Relaxed structures from a DFT study of an adlayer of atomic P on Ru(0001)

They can include metastable forms and reference structures, such as a clean host or a free molecule. Learned potentials proposed many of the starting structures, and made any amorphous part.

A slab (P8Ru64), relaxed in rev-vdW-DF2 with the first 32 atoms held:
72
Lattice="10.8425 0 0 -5.4212 9.3898 0 0 0 22.5" pbc="T T F"
Ru 0 1.565 6
Ru 2.711 1.565 6
Ru 5.421 1.565 6
Ru 8.132 1.565 6
Ru -1.355 3.912 6
Ru 1.355 3.912 6
Ru 4.066 3.912 6
Ru 6.777 3.912 6
Ru -2.711 6.26 6
Ru 0 6.26 6
Ru 2.711 6.26 6
Ru 5.421 6.26 6
Ru -4.066 8.607 6
Ru -1.355 8.607 6
Ru 1.355 8.607 6
Ru 4.066 8.607 6
Ru 1.355 0.783 8.138
Ru 4.066 0.783 8.138
Ru 6.777 0.783 8.138
Ru 9.487 0.783 8.138
Ru 0 3.13 8.138
Ru 2.711 3.13 8.138
Ru 5.421 3.13 8.138
Ru 8.132 3.13 8.138
Ru -1.355 5.477 8.138
Ru 1.355 5.477 8.138
Ru 4.066 5.477 8.138
Ru 6.777 5.477 8.138
Ru -2.711 7.825 8.138
Ru 0 7.825 8.138
Ru 2.711 7.825 8.138
Ru 5.421 7.825 8.138
Ru 0.008 1.576 10.222
Ru 2.713 1.561 10.245
Ru 5.428 1.573 10.232
Ru -1.335 3.917 10.224
Ru -2.708 6.245 10.237
Ru 0 6.259 10.245
Ru 2.715 6.253 10.248
Ru 5.432 6.258 10.238
Ru -4.07 8.622 10.248
Ru 4.079 8.614 10.245
Ru 8.135 1.563 10.266
Ru 1.352 3.913 10.265
Ru 4.092 3.912 10.267
Ru 6.766 3.912 10.262
Ru -1.343 8.611 10.259
Ru 1.349 8.604 10.25
Ru 2.726 7.864 12.344
Ru 1.385 0.765 12.445
Ru 4.032 0.761 12.431
Ru 9.454 0.757 12.448
Ru -0.025 3.162 12.376
Ru 2.729 3.173 12.362
Ru 8.183 3.15 12.362
Ru -1.388 5.449 12.374
Ru 6.8 5.509 12.428
Ru 0 7.848 12.377
Ru 5.422 7.841 12.358
Ru -2.713 7.851 12.355
Ru 6.792 0.734 12.46
Ru 5.43 3.126 12.468
Ru 1.386 5.451 12.454
Ru 4.029 5.469 12.457
P -0.009 1.687 14.109
P 6.974 3.928 14.137
P -0.113 6.313 14.075
P 5.419 6.415 14.13
P 5.369 1.527 14.181
P 2.706 4.585 14.191
P -2.727 9.278 14.178
P 2.72 9.263 14.189

A slab (P10Ru64), relaxed in rev-vdW-DF2 with the first 32 atoms held:
74
Lattice="10.8425 0 0 -5.4212 9.3898 0 0 0 22.5" pbc="T T F"
Ru 0 1.565 6
Ru 2.711 1.565 6
Ru 5.421 1.565 6
Ru 8.132 1.565 6
Ru -1.355 3.912 6
Ru 1.355 3.912 6
Ru 4.066 3.912 6
Ru 6.777 3.912 6
Ru -2.711 6.26 6
Ru 0 6.26 6
Ru 2.711 6.26 6
Ru 5.421 6.26 6
Ru -4.066 8.607 6
Ru -1.355 8.607 6
Ru 1.355 8.607 6
Ru 4.066 8.607 6
Ru 1.355 0.783 8.138
Ru 4.066 0.783 8.138
Ru 6.777 0.783 8.138
Ru 9.487 0.783 8.138
Ru 0 3.13 8.138
Ru 2.711 3.13 8.138
Ru 5.421 3.13 8.138
Ru 8.132 3.13 8.138
Ru -1.355 5.477 8.138
Ru 1.355 5.477 8.138
Ru 4.066 5.477 8.138
Ru 6.777 5.477 8.138
Ru -2.711 7.825 8.138
Ru 0 7.825 8.138
Ru 2.711 7.825 8.138
Ru 5.421 7.825 8.138
Ru -0.002 1.561 10.238
Ru -1.35 3.901 10.215
Ru 1.366 3.916 10.243
Ru 6.77 3.914 10.242
Ru -2.706 6.249 10.221
Ru 5.443 6.249 10.244
Ru 0.003 6.256 10.213
Ru 2.722 6.261 10.238
Ru -1.351 8.605 10.245
Ru 8.137 1.547 10.279
Ru 2.713 1.579 10.269
Ru 5.431 1.559 10.258
Ru 4.069 3.904 10.261
Ru -4.067 8.597 10.254
Ru 1.357 8.623 10.258
Ru 4.061 8.628 10.257
Ru 8.136 3.151 12.341
Ru -1.33 5.457 12.322
Ru 1.343 5.512 12.341
Ru -0.011 7.779 12.328
Ru 1.389 0.771 12.425
Ru 4.02 0.763 12.442
Ru 2.696 3.147 12.448
Ru 5.433 3.146 12.421
Ru -0.016 3.156 12.375
Ru 4.057 5.489 12.409
Ru 6.8 5.451 12.431
Ru -2.687 7.845 12.423
Ru 2.71 7.782 12.428
Ru 5.429 7.815 12.395
Ru 6.76 0.773 12.582
Ru 9.505 0.792 12.594
P 1.242 4.099 14.145
P -2.511 6.17 14.115
P 5.285 1.608 14.224
P 0.184 1.682 14.209
P 8.119 1.864 14.212
P 4.05 3.935 14.202
P 5.463 6.227 14.184
P 1.22 8.301 14.157
P 4.072 8.449 14.216
P -2.729 9.326 14.206

A slab (P10Ru64), relaxed in rev-vdW-DF2 with the first 32 atoms held:
74
Lattice="10.8425 0 0 -5.4212 9.3898 0 0 0 22.5" pbc="T T F"
Ru 0 1.565 6
Ru 2.711 1.565 6
Ru 5.421 1.565 6
Ru 8.132 1.565 6
Ru -1.355 3.912 6
Ru 1.355 3.912 6
Ru 4.066 3.912 6
Ru 6.777 3.912 6
Ru -2.711 6.26 6
Ru 0 6.26 6
Ru 2.711 6.26 6
Ru 5.421 6.26 6
Ru -4.066 8.607 6
Ru -1.355 8.607 6
Ru 1.355 8.607 6
Ru 4.066 8.607 6
Ru 1.355 0.783 8.138
Ru 4.066 0.783 8.138
Ru 6.777 0.783 8.138
Ru 9.487 0.783 8.138
Ru 0 3.13 8.138
Ru 2.711 3.13 8.138
Ru 5.421 3.13 8.138
Ru 8.132 3.13 8.138
Ru -1.355 5.477 8.138
Ru 1.355 5.477 8.138
Ru 4.066 5.477 8.138
Ru 6.777 5.477 8.138
Ru -2.711 7.825 8.138
Ru 0 7.825 8.138
Ru 2.711 7.825 8.138
Ru 5.421 7.825 8.138
Ru 2.728 1.557 10.243
Ru 5.413 1.552 10.224
Ru 8.135 1.563 10.219
Ru -1.352 3.911 10.231
Ru 6.782 3.902 10.22
Ru -2.686 6.26 10.224
Ru -0.008 6.261 10.247
Ru 2.707 6.272 10.243
Ru 5.417 6.273 10.237
Ru -4.063 8.6 10.235
Ru -1.325 8.612 10.244
Ru 4.075 8.612 10.239
Ru 0.007 1.561 10.256
Ru 1.348 3.917 10.287
Ru 4.075 3.906 10.252
Ru 1.346 8.6 10.275
Ru 1.376 0.814 12.335
Ru 8.129 3.107 12.331
Ru 4.06 0.803 12.427
Ru 9.469 0.801 12.36
Ru 5.451 3.17 12.404
Ru 4.068 5.44 12.407
Ru -1.371 5.45 12.409
Ru 1.384 5.471 12.443
Ru 6.763 5.496 12.359
Ru -2.738 7.811 12.382
Ru 2.734 7.824 12.399
Ru 6.807 0.812 12.451
Ru 0.004 3.072 12.477
Ru 2.674 3.142 12.456
Ru 5.46 7.826 12.453
Ru -0.008 7.819 12.623
P -1.507 3.78 14.144
P 4.133 8.754 14.142
P 5.431 1.668 14.163
P 1.331 2.164 14.192
P 2.718 4.737 14.217
P 5.474 4.702 14.18
P -0.033 6.077 14.22
P -4.03 7.038 14.183
P -1.579 8.703 14.197
P 1.537 8.678 14.232

A slab (P10Ru64), relaxed in rev-vdW-DF2 with the first 32 atoms held:
74
Lattice="10.8425 0 0 -5.4212 9.3898 0 0 0 22.5" pbc="T T F"
Ru 0 1.565 6
Ru 2.711 1.565 6
Ru 5.421 1.565 6
Ru 8.132 1.565 6
Ru -1.355 3.912 6
Ru 1.355 3.912 6
Ru 4.066 3.912 6
Ru 6.777 3.912 6
Ru -2.711 6.26 6
Ru 0 6.26 6
Ru 2.711 6.26 6
Ru 5.421 6.26 6
Ru -4.066 8.607 6
Ru -1.355 8.607 6
Ru 1.355 8.607 6
Ru 4.066 8.607 6
Ru 1.355 0.783 8.138
Ru 4.066 0.783 8.138
Ru 6.777 0.783 8.138
Ru 9.487 0.783 8.138
Ru 0 3.13 8.138
Ru 2.711 3.13 8.138
Ru 5.421 3.13 8.138
Ru 8.132 3.13 8.138
Ru -1.355 5.477 8.138
Ru 1.355 5.477 8.138
Ru 4.066 5.477 8.138
Ru 6.777 5.477 8.138
Ru -2.711 7.825 8.138
Ru 0 7.825 8.138
Ru 2.711 7.825 8.138
Ru 5.421 7.825 8.138
Ru 8.146 1.533 10.24
Ru 5.43 1.562 10.216
Ru -1.331 3.909 10.242
Ru 6.769 3.918 10.248
Ru 5.415 6.244 10.241
Ru -2.708 6.262 10.233
Ru 0.009 6.251 10.217
Ru -1.355 8.602 10.247
Ru 1.369 8.612 10.235
Ru -0.012 1.561 10.251
Ru 2.712 1.564 10.262
Ru 1.357 3.914 10.25
Ru 4.088 3.918 10.262
Ru 2.713 6.251 10.265
Ru -4.07 8.608 10.255
Ru 4.056 8.631 10.275
Ru 4.041 0.768 12.356
Ru 6.735 0.802 12.412
Ru 0.011 3.133 12.415
Ru 2.721 3.123 12.402
Ru 5.434 3.087 12.357
Ru 8.124 3.172 12.371
Ru -1.383 5.464 12.407
Ru 1.354 5.487 12.449
Ru 6.817 5.479 12.431
Ru -0.013 7.825 12.355
Ru 5.426 7.819 12.37
Ru -2.713 7.866 12.357
Ru 1.409 0.762 12.463
Ru 4.066 5.479 12.474
Ru 2.694 7.803 12.469
Ru 9.484 0.8 12.63
P 4.178 3.747 14.149
P 0.162 1.624 14.239
P 7.909 1.753 14.189
P 1.428 3.926 14.197
P -2.689 4.69 14.179
P -0.081 6.312 14.158
P 5.484 6.297 14.187
P 4.081 8.414 14.232
P 1.22 8.624 14.168
P -2.575 9.302 14.161

A slab (P10Ru64), relaxed in rev-vdW-DF2 with the first 32 atoms held:
74
Lattice="10.8425 0 0 -5.4212 9.3898 0 0 0 22.5" pbc="T T F"
Ru 0 1.565 6
Ru 2.711 1.565 6
Ru 5.421 1.565 6
Ru 8.132 1.565 6
Ru -1.355 3.912 6
Ru 1.355 3.912 6
Ru 4.066 3.912 6
Ru 6.777 3.912 6
Ru -2.711 6.26 6
Ru 0 6.26 6
Ru 2.711 6.26 6
Ru 5.421 6.26 6
Ru -4.066 8.607 6
Ru -1.355 8.607 6
Ru 1.355 8.607 6
Ru 4.066 8.607 6
Ru 1.355 0.783 8.138
Ru 4.066 0.783 8.138
Ru 6.777 0.783 8.138
Ru 9.487 0.783 8.138
Ru 0 3.13 8.138
Ru 2.711 3.13 8.138
Ru 5.421 3.13 8.138
Ru 8.132 3.13 8.138
Ru -1.355 5.477 8.138
Ru 1.355 5.477 8.138
Ru 4.066 5.477 8.138
Ru 6.777 5.477 8.138
Ru -2.711 7.825 8.138
Ru 0 7.825 8.138
Ru 2.711 7.825 8.138
Ru 5.421 7.825 8.138
Ru 5.425 1.569 10.242
Ru -1.356 3.923 10.22
Ru 1.364 3.912 10.223
Ru 4.076 3.916 10.209
Ru 6.77 3.925 10.236
Ru 0.001 6.247 10.247
Ru 5.426 6.249 10.248
Ru -2.701 6.251 10.233
Ru 2.723 6.264 10.232
Ru -4.071 8.596 10.248
Ru 1.372 8.602 10.241
Ru 4.061 8.61 10.245
Ru 8.139 1.543 10.277
Ru 0 1.551 10.251
Ru 2.721 1.564 10.272
Ru -1.347 8.596 10.262
Ru 1.378 5.48 12.345
Ru 4.052 0.747 12.364
Ru 1.407 0.797 12.449
Ru -0.003 3.108 12.361
Ru 2.667 3.138 12.4
Ru 5.441 3.125 12.412
Ru 8.121 3.107 12.391
Ru -1.348 5.465 12.417
Ru 4.042 5.482 12.421
Ru 6.782 5.476 12.425
Ru 0.007 7.817 12.405
Ru 5.422 7.834 12.397
Ru 6.744 0.817 12.455
Ru 9.502 0.825 12.481
Ru 2.708 7.812 12.457
Ru -2.711 7.86 12.453
P 4.017 3.866 14.147
P 0.146 6.145 14.139
P 2.847 0.018 14.198
P -1.349 2.428 14.199
P 1.344 2.415 14.192
P 6.721 2.388 14.195
P -2.682 6.224 14.174
P 5.393 6.266 14.172
P 1.284 8.616 14.191
P 4.114 8.619 14.187

A slab (P12Ru64), relaxed in rev-vdW-DF2 with the first 32 atoms held:
76
Lattice="10.8425 0 0 -5.4212 9.3898 0 0 0 22.5" pbc="T T F"
Ru 0 1.565 6
Ru 2.711 1.565 6
Ru 5.421 1.565 6
Ru 8.132 1.565 6
Ru -1.355 3.912 6
Ru 1.355 3.912 6
Ru 4.066 3.912 6
Ru 6.777 3.912 6
Ru -2.711 6.26 6
Ru 0 6.26 6
Ru 2.711 6.26 6
Ru 5.421 6.26 6
Ru -4.066 8.607 6
Ru -1.355 8.607 6
Ru 1.355 8.607 6
Ru 4.066 8.607 6
Ru 1.355 0.783 8.138
Ru 4.066 0.783 8.138
Ru 6.777 0.783 8.138
Ru 9.487 0.783 8.138
Ru 0 3.13 8.138
Ru 2.711 3.13 8.138
Ru 5.421 3.13 8.138
Ru 8.132 3.13 8.138
Ru -1.355 5.477 8.138
Ru 1.355 5.477 8.138
Ru 4.066 5.477 8.138
Ru 6.777 5.477 8.138
Ru -2.711 7.825 8.138
Ru 0 7.825 8.138
Ru 2.711 7.825 8.138
Ru 5.421 7.825 8.138
Ru 0.001 1.566 10.226
Ru 2.713 1.568 10.24
Ru -1.349 3.912 10.239
Ru 1.351 3.905 10.235
Ru 5.437 6.234 10.246
Ru -2.708 6.252 10.227
Ru 0 6.253 10.235
Ru 2.715 6.259 10.245
Ru -4.062 8.609 10.243
Ru -1.343 8.601 10.24
Ru 4.056 8.624 10.247
Ru 8.127 1.541 10.273
Ru 5.445 1.575 10.256
Ru 4.092 3.914 10.257
Ru 6.757 3.916 10.273
Ru 1.371 8.62 10.258
Ru 5.429 7.826 12.33
Ru 1.401 0.775 12.405
Ru 4.03 0.762 12.384
Ru -0.012 3.143 12.384
Ru 2.703 3.126 12.368
Ru 8.156 3.144 12.384
Ru -1.35 5.461 12.386
Ru 1.367 5.486 12.395
Ru 4.037 5.497 12.431
Ru -0.007 7.818 12.368
Ru 2.711 7.788 12.434
Ru -2.693 7.871 12.411
Ru 9.52 0.777 12.537
Ru 6.791 5.504 12.542
Ru 6.768 0.767 12.595
Ru 5.405 3.13 12.6
P 5.232 1.449 14.249
P 0.16 1.628 14.195
P 8.206 1.696 14.24
P 1.353 3.927 14.173
P 6.933 3.899 14.243
P 3.892 3.982 14.223
P 0.014 6.243 14.176
P -2.571 6.364 14.196
P 5.32 6.355 14.199
P 1.328 8.414 14.222
P 4.104 8.46 14.197
P -2.728 9.385 14.184

A slab (P12Ru64), relaxed in rev-vdW-DF2 with the first 32 atoms held:
76
Lattice="10.8425 0 0 -5.4212 9.3898 0 0 0 22.5" pbc="T T F"
Ru 0 1.565 6
Ru 2.711 1.565 6
Ru 5.421 1.565 6
Ru 8.132 1.565 6
Ru -1.355 3.912 6
Ru 1.355 3.912 6
Ru 4.066 3.912 6
Ru 6.777 3.912 6
Ru -2.711 6.26 6
Ru 0 6.26 6
Ru 2.711 6.26 6
Ru 5.421 6.26 6
Ru -4.066 8.607 6
Ru -1.355 8.607 6
Ru 1.355 8.607 6
Ru 4.066 8.607 6
Ru 1.355 0.783 8.138
Ru 4.066 0.783 8.138
Ru 6.777 0.783 8.138
Ru 9.487 0.783 8.138
Ru 0 3.13 8.138
Ru 2.711 3.13 8.138
Ru 5.421 3.13 8.138
Ru 8.132 3.13 8.138
Ru -1.355 5.477 8.138
Ru 1.355 5.477 8.138
Ru 4.066 5.477 8.138
Ru 6.777 5.477 8.138
Ru -2.711 7.825 8.138
Ru 0 7.825 8.138
Ru 2.711 7.825 8.138
Ru 5.421 7.825 8.138
Ru -0.001 1.561 10.231
Ru 5.42 1.575 10.239
Ru 8.134 1.554 10.236
Ru -1.356 3.916 10.212
Ru 1.367 3.918 10.231
Ru 6.76 3.923 10.238
Ru -2.715 6.25 10.22
Ru 0.014 6.265 10.244
Ru -4.074 8.596 10.229
Ru 4.065 8.594 10.237
Ru 2.725 1.566 10.265
Ru 4.09 3.902 10.251
Ru 2.713 6.271 10.276
Ru 5.429 6.252 10.261
Ru -1.342 8.6 10.264
Ru 1.365 8.585 10.266
Ru -1.341 5.465 12.342
Ru 1.38 0.8 12.405
Ru 6.78 0.779 12.352
Ru 9.492 0.831 12.409
Ru -0.01 3.102 12.374
Ru 2.665 3.118 12.409
Ru 8.165 3.114 12.358
Ru 1.345 5.457 12.41
Ru 5.436 7.848 12.391
Ru -2.718 7.861 12.393
Ru 4.035 0.739 12.46
Ru 5.434 3.097 12.54
Ru 4.074 5.474 12.529
Ru 6.812 5.482 12.536
Ru -0.015 7.814 12.479
Ru 2.718 7.856 12.634
P 5.418 1.402 14.21
P 1.329 2.384 14.183
P 9.449 2.386 14.173
P 3.943 3.818 14.215
P 6.944 3.814 14.209
P -0.049 6.13 14.184
P -2.555 6.369 14.174
P 5.458 6.388 14.218
P 4.263 8.771 14.203
P -2.763 9.349 14.198
P 2.631 6.146 14.255
P 1.233 8.696 14.252

A slab (P12Ru64), relaxed in rev-vdW-DF2 with the first 32 atoms held:
76
Lattice="10.8425 0 0 -5.4212 9.3898 0 0 0 22.5" pbc="T T F"
Ru 0 1.565 6
Ru 2.711 1.565 6
Ru 5.421 1.565 6
Ru 8.132 1.565 6
Ru -1.355 3.912 6
Ru 1.355 3.912 6
Ru 4.066 3.912 6
Ru 6.777 3.912 6
Ru -2.711 6.26 6
Ru 0 6.26 6
Ru 2.711 6.26 6
Ru 5.421 6.26 6
Ru -4.066 8.607 6
Ru -1.355 8.607 6
Ru 1.355 8.607 6
Ru 4.066 8.607 6
Ru 1.355 0.783 8.138
Ru 4.066 0.783 8.138
Ru 6.777 0.783 8.138
Ru 9.487 0.783 8.138
Ru 0 3.13 8.138
Ru 2.711 3.13 8.138
Ru 5.421 3.13 8.138
Ru 8.132 3.13 8.138
Ru -1.355 5.477 8.138
Ru 1.355 5.477 8.138
Ru 4.066 5.477 8.138
Ru 6.777 5.477 8.138
Ru -2.711 7.825 8.138
Ru 0 7.825 8.138
Ru 2.711 7.825 8.138
Ru 5.421 7.825 8.138
Ru 0 1.556 10.218
Ru 2.71 1.57 10.23
Ru 5.431 1.57 10.228
Ru 8.142 1.555 10.219
Ru -1.353 3.914 10.226
Ru 1.369 3.912 10.238
Ru 6.769 3.916 10.24
Ru -2.703 6.258 10.232
Ru 0 6.258 10.232
Ru 4.067 3.926 10.264
Ru 2.721 6.249 10.277
Ru 5.421 6.244 10.28
Ru -4.07 8.603 10.263
Ru -1.349 8.597 10.262
Ru 1.364 8.604 10.259
Ru 4.069 8.613 10.255
Ru -0.019 3.134 12.343
Ru 8.152 3.134 12.341
Ru 1.393 0.784 12.407
Ru 4.066 0.756 12.394
Ru 6.739 0.781 12.404
Ru 2.708 3.104 12.407
Ru 5.422 3.101 12.408
Ru -1.355 5.464 12.361
Ru 2.702 7.827 12.409
Ru 5.427 7.827 12.411
Ru -2.711 7.869 12.444
Ru 0.003 7.868 12.443
Ru 9.488 0.799 12.525
Ru 1.329 5.472 12.517
Ru 6.807 5.47 12.521
Ru 4.066 5.461 12.672
P 2.679 0.028 14.196
P 5.453 0.028 14.194
P 0.127 1.622 14.187
P 8.009 1.62 14.185
P 4.07 3.635 14.226
P 1.307 3.785 14.185
P 6.829 3.78 14.185
P -2.6 6.33 14.198
P -0.099 6.331 14.198
P 4.067 8.559 14.195
P 2.62 6.39 14.271
P 5.522 6.388 14.271

A slab (P12Ru64), relaxed in rev-vdW-DF2 with the first 32 atoms held:
76
Lattice="10.8425 0 0 -5.4212 9.3898 0 0 0 22.5" pbc="T T F"
Ru 0 1.565 6
Ru 2.711 1.565 6
Ru 5.421 1.565 6
Ru 8.132 1.565 6
Ru -1.355 3.912 6
Ru 1.355 3.912 6
Ru 4.066 3.912 6
Ru 6.777 3.912 6
Ru -2.711 6.26 6
Ru 0 6.26 6
Ru 2.711 6.26 6
Ru 5.421 6.26 6
Ru -4.066 8.607 6
Ru -1.355 8.607 6
Ru 1.355 8.607 6
Ru 4.066 8.607 6
Ru 1.355 0.783 8.138
Ru 4.066 0.783 8.138
Ru 6.777 0.783 8.138
Ru 9.487 0.783 8.138
Ru 0 3.13 8.138
Ru 2.711 3.13 8.138
Ru 5.421 3.13 8.138
Ru 8.132 3.13 8.138
Ru -1.355 5.477 8.138
Ru 1.355 5.477 8.138
Ru 4.066 5.477 8.138
Ru 6.777 5.477 8.138
Ru -2.711 7.825 8.138
Ru 0 7.825 8.138
Ru 2.711 7.825 8.138
Ru 5.421 7.825 8.138
Ru 0.001 1.564 10.208
Ru 2.717 1.566 10.238
Ru 5.421 1.574 10.23
Ru 8.131 1.553 10.229
Ru -1.345 3.919 10.229
Ru 1.369 3.925 10.23
Ru 6.76 3.922 10.237
Ru -2.719 6.255 10.23
Ru -4.064 8.601 10.238
Ru 4.062 8.589 10.23
Ru 4.085 3.909 10.265
Ru 5.434 6.245 10.265
Ru 0.027 6.258 10.262
Ru 2.702 6.265 10.306
Ru -1.343 8.6 10.258
Ru 1.37 8.584 10.262
Ru 1.377 0.77 12.317
Ru 6.779 0.781 12.348
Ru -1.353 5.476 12.348
Ru 4.017 0.756 12.432
Ru 9.507 0.83 12.378
Ru -0.031 3.089 12.378
Ru 2.705 3.105 12.382
Ru 8.169 3.108 12.354
Ru -0.012 7.832 12.447
Ru 5.44 7.842 12.382
Ru -2.712 7.881 12.432
Ru 5.44 3.091 12.543
Ru 6.82 5.481 12.544
Ru 1.325 5.444 12.617
Ru 4.078 5.471 12.581
Ru 2.724 7.868 12.617
P 2.547 0.094 14.166
P 5.377 1.381 14.207
P 9.464 2.361 14.159
P 1.308 3.62 14.185
P 3.971 3.784 14.232
P 6.964 3.804 14.206
P -0.141 6.301 14.237
P -2.574 6.39 14.207
P 5.485 6.407 14.232
P 1.249 8.709 14.237
P 4.295 8.794 14.185
P 2.715 6.257 14.325

A slab (P14Ru64), relaxed in rev-vdW-DF2 with the first 32 atoms held:
78
Lattice="10.8425 0 0 -5.4212 9.3898 0 0 0 22.5" pbc="T T F"
Ru 0 1.565 6
Ru 2.711 1.565 6
Ru 5.421 1.565 6
Ru 8.132 1.565 6
Ru -1.355 3.912 6
Ru 1.355 3.912 6
Ru 4.066 3.912 6
Ru 6.777 3.912 6
Ru -2.711 6.26 6
Ru 0 6.26 6
Ru 2.711 6.26 6
Ru 5.421 6.26 6
Ru -4.066 8.607 6
Ru -1.355 8.607 6
Ru 1.355 8.607 6
Ru 4.066 8.607 6
Ru 1.355 0.783 8.138
Ru 4.066 0.783 8.138
Ru 6.777 0.783 8.138
Ru 9.487 0.783 8.138
Ru 0 3.13 8.138
Ru 2.711 3.13 8.138
Ru 5.421 3.13 8.138
Ru 8.132 3.13 8.138
Ru -1.355 5.477 8.138
Ru 1.355 5.477 8.138
Ru 4.066 5.477 8.138
Ru 6.777 5.477 8.138
Ru -2.711 7.825 8.138
Ru 0 7.825 8.138
Ru 2.711 7.825 8.138
Ru 5.421 7.825 8.138
Ru -0.008 1.569 10.226
Ru 2.713 1.572 10.23
Ru 5.435 1.57 10.224
Ru -2.708 6.245 10.224
Ru -4.071 8.601 10.229
Ru -1.345 8.601 10.227
Ru 8.135 1.556 10.269
Ru -1.347 3.914 10.269
Ru 1.352 3.92 10.261
Ru 4.074 3.92 10.261
Ru 6.771 3.916 10.268
Ru 5.418 6.248 10.261
Ru 0.009 6.251 10.26
Ru 2.714 6.257 10.296
Ru 1.367 8.603 10.26
Ru 4.057 8.606 10.261
Ru 1.397 0.757 12.359
Ru 4.025 0.757 12.359
Ru 2.711 3.109 12.378
Ru -0.02 7.836 12.379
Ru 5.439 7.834 12.378
Ru -2.709 7.871 12.358
Ru 6.757 0.776 12.471
Ru 9.508 0.776 12.475
Ru 0.015 3.114 12.475
Ru 5.409 3.114 12.47
Ru 8.132 3.129 12.483
Ru -1.361 5.496 12.47
Ru 6.784 5.495 12.47
Ru 1.346 5.474 12.57
Ru 4.076 5.471 12.569
Ru 2.708 7.834 12.57
P -2.71 9.388 14.147
P 0.182 1.459 14.193
P 5.244 1.455 14.194
P 8.133 1.539 14.228
P 1.434 3.797 14.235
P 3.996 3.789 14.235
P -1.333 3.923 14.227
P 6.758 3.922 14.227
P -0.065 6.386 14.237
P 5.492 6.381 14.235
P -2.704 6.467 14.194
P 1.214 8.599 14.237
P 4.205 8.596 14.235
P 2.713 6.258 14.316

A slab (P14Ru64), relaxed in rev-vdW-DF2 with the first 32 atoms held:
78
Lattice="10.8425 0 0 -5.4212 9.3898 0 0 0 22.5" pbc="T T F"
Ru 0 1.565 6
Ru 2.711 1.565 6
Ru 5.421 1.565 6
Ru 8.132 1.565 6
Ru -1.355 3.912 6
Ru 1.355 3.912 6
Ru 4.066 3.912 6
Ru 6.777 3.912 6
Ru -2.711 6.26 6
Ru 0 6.26 6
Ru 2.711 6.26 6
Ru 5.421 6.26 6
Ru -4.066 8.607 6
Ru -1.355 8.607 6
Ru 1.355 8.607 6
Ru 4.066 8.607 6
Ru 1.355 0.783 8.138
Ru 4.066 0.783 8.138
Ru 6.777 0.783 8.138
Ru 9.487 0.783 8.138
Ru 0 3.13 8.138
Ru 2.711 3.13 8.138
Ru 5.421 3.13 8.138
Ru 8.132 3.13 8.138
Ru -1.355 5.477 8.138
Ru 1.355 5.477 8.138
Ru 4.066 5.477 8.138
Ru 6.777 5.477 8.138
Ru -2.711 7.825 8.138
Ru 0 7.825 8.138
Ru 2.711 7.825 8.138
Ru 5.421 7.825 8.138
Ru 2.714 1.561 10.217
Ru 1.346 3.915 10.23
Ru 4.084 3.918 10.228
Ru 2.713 6.259 10.228
Ru -4.067 8.602 10.238
Ru -1.344 8.604 10.24
Ru -0.013 1.561 10.255
Ru 5.437 1.557 10.255
Ru 8.135 1.559 10.299
Ru -1.349 3.906 10.283
Ru 6.778 3.911 10.284
Ru -2.711 6.245 10.27
Ru -0.002 6.253 10.259
Ru 5.428 6.251 10.255
Ru 1.361 8.618 10.258
Ru 4.067 8.62 10.256
Ru 2.713 3.106 12.304
Ru 1.394 0.8 12.35
Ru 4.028 0.801 12.354
Ru 1.397 5.493 12.391
Ru 4.024 5.494 12.39
Ru -2.709 7.821 12.423
Ru 2.709 7.786 12.364
Ru 5.43 7.833 12.448
Ru 0.029 3.124 12.497
Ru 5.392 3.125 12.495
Ru 8.132 3.123 12.525
Ru -1.331 5.476 12.526
Ru 6.751 5.479 12.529
Ru -0.008 7.835 12.46
Ru 6.763 0.762 12.588
Ru 9.501 0.758 12.585
P 0.178 1.544 14.232
P 5.249 1.547 14.235
P 1.518 3.947 14.184
P 3.914 3.952 14.186
P -2.708 6.253 14.246
P 0.199 6.269 14.228
P 5.221 6.27 14.229
P 1.442 8.431 14.239
P 3.983 8.42 14.236
P -3.966 8.742 14.202
P -1.449 8.749 14.205
P 8.138 1.558 14.303
P -1.335 3.901 14.265
P 6.761 3.903 14.264

A slab (P14Ru64), relaxed in rev-vdW-DF2 with the first 32 atoms held:
78
Lattice="10.8425 0 0 -5.4212 9.3898 0 0 0 22.5" pbc="T T F"
Ru 0 1.565 6
Ru 2.711 1.565 6
Ru 5.421 1.565 6
Ru 8.132 1.565 6
Ru -1.355 3.912 6
Ru 1.355 3.912 6
Ru 4.066 3.912 6
Ru 6.777 3.912 6
Ru -2.711 6.26 6
Ru 0 6.26 6
Ru 2.711 6.26 6
Ru 5.421 6.26 6
Ru -4.066 8.607 6
Ru -1.355 8.607 6
Ru 1.355 8.607 6
Ru 4.066 8.607 6
Ru 1.355 0.783 8.138
Ru 4.066 0.783 8.138
Ru 6.777 0.783 8.138
Ru 9.487 0.783 8.138
Ru 0 3.13 8.138
Ru 2.711 3.13 8.138
Ru 5.421 3.13 8.138
Ru 8.132 3.13 8.138
Ru -1.355 5.477 8.138
Ru 1.355 5.477 8.138
Ru 4.066 5.477 8.138
Ru 6.777 5.477 8.138
Ru -2.711 7.825 8.138
Ru 0 7.825 8.138
Ru 2.711 7.825 8.138
Ru 5.421 7.825 8.138
Ru 1.347 3.901 10.238
Ru 4.087 3.907 10.25
Ru -0.012 6.248 10.233
Ru 2.719 6.253 10.201
Ru -1.363 8.601 10.239
Ru 1.354 8.613 10.204
Ru 4.064 8.602 10.239
Ru -0.007 1.565 10.274
Ru 2.711 1.56 10.255
Ru 5.425 1.58 10.25
Ru 8.141 1.577 10.261
Ru -1.354 3.916 10.298
Ru 6.786 3.914 10.302
Ru -2.705 6.253 10.298
Ru 5.437 6.253 10.261
Ru -4.069 8.599 10.275
Ru 1.4 5.506 12.332
Ru 0.048 7.846 12.336
Ru 2.684 7.81 12.276
Ru 6.775 0.744 12.364
Ru 4.074 0.783 12.425
Ru 2.717 3.134 12.421
Ru 4.029 5.496 12.365
Ru 1.35 0.777 12.473
Ru 9.469 0.754 12.483
Ru 0.018 3.142 12.524
Ru -2.69 7.83 12.524
Ru 5.386 7.822 12.487
Ru 5.419 3.129 12.565
Ru 8.134 3.115 12.568
Ru -1.308 5.502 12.591
Ru 6.764 5.488 12.568
P 5.51 1.42 14.226
P 8.053 1.405 14.24
P -0.026 1.54 14.247
P 2.727 1.574 14.203
P 1.469 4.086 14.197
P 3.983 4.064 14.23
P 5.243 6.264 14.241
P 0.311 6.434 14.171
P 3.74 8.418 14.188
P -4.096 8.588 14.247
P -1.152 8.609 14.195
P -1.33 3.908 14.302
P 6.786 3.917 14.31
P -2.698 6.273 14.301
